Relaxed structures: P6/mmm YSi2(10-10) on P4/nmm ThOS(001)

1 cell of YSi2(10-10) on 1 of ThOS(001), with [1-210] along [100]; the film is strained by −0.2% and −2.5% in the plane and +2.2% along its normal. The learned potential PET-MAD placed the film on the substrate, for up to three pairs of terminations. DFT then relaxed up to 6 Å on each side of the interface, with the rest of the substrate held and the rest of the film rigid, and the same atoms of each slab alone.

The interface (8 O, 8 S, 8 Si, 8 Th and 4 Y atoms), relaxed in r2SCAN+rVV10:
36
Lattice="3.9669 0 0 0 3.9669 0 0 0 53.76" pbc="T T F"
S 1.977 0.003 6.858
Th 3.966 1.981 7.987
O 0.002 0 9.318
O 1.986 1.984 9.319
Th 1.984 0.002 10.659
S 0 1.983 11.745
S 1.983 0 13.622
Th 0 1.983 14.709
O 0 0 16.06
O 1.983 1.983 16.06
Th 1.983 0 17.411
S 0 1.983 18.498
S 1.983 0 20.375
Th 0 1.983 21.462
O 0 0 22.813
O 1.983 1.983 22.813
Th 1.983 0 24.164
S 0 1.983 25.251
S 1.983 0 27.128
Th 0.007 1.983 28.214
O 0.009 0 29.562
O 1.994 1.983 29.562
Th 1.995 0 30.909
S 0.016 1.983 32.034
Si 2.017 3.966 34.08
Y 0.017 1.983 34.937
Si 1.916 3.966 36.301
Si 3.879 0.001 37.564
Y 1.741 1.984 38.813
Si 3.614 0.003 39.922
Si 1.63 3.963 41.158
Y 3.614 1.982 42.267
Si 1.631 0 43.48
Si 3.615 0.002 44.726
Y 1.63 1.982 45.904
Si 3.61 3.963 47.009

The slab of P4/nmm ThOS(001) alone (8 O, 8 S and 8 Th atoms), relaxed in r2SCAN+rVV10:
24
Lattice="3.9669 0 0 0 3.9669 0 0 0 38.4" pbc="T T F"
S 1.977 0.003 6.62
Th 3.966 1.981 7.749
O 0.002 0 9.079
O 1.986 1.984 9.08
Th 1.984 0.002 10.42
S 0 1.983 11.507
S 1.983 0 13.383
Th 0 1.983 14.471
O 0 0 15.822
O 1.983 1.983 15.822
Th 1.983 0 17.173
S 0 1.983 18.26
S 1.983 0 20.136
Th 0 1.983 21.224
O 0 0 22.575
O 1.983 1.983 22.575
Th 1.983 0 23.926
S 0 1.983 25.013
S 1.983 0 26.889
Th 0 1.984 27.976
O 0.001 0 29.32
O 1.984 1.984 29.32
Th 1.982 3.966 30.668
S 3.966 1.984 31.824

The strained slab of P6/mmm YSi2(10-10) alone (8 Si and 4 Y atoms), relaxed in r2SCAN+rVV10:
12
Lattice="3.9669 0 0 0 3.9669 0 0 0 26.88" pbc="T T F"
Si 1.981 3.963 6.95
Y 3.965 1.98 8.061
Si 1.981 3.965 9.218
Si 3.964 3.963 10.491
Y 1.979 1.98 11.694
Si 3.961 3.966 12.822
Si 1.976 3.959 14.059
Y 3.96 1.979 15.168
Si 1.977 3.963 16.38
Si 3.961 3.966 17.627
Y 1.976 1.979 18.804
Si 3.956 3.959 19.909
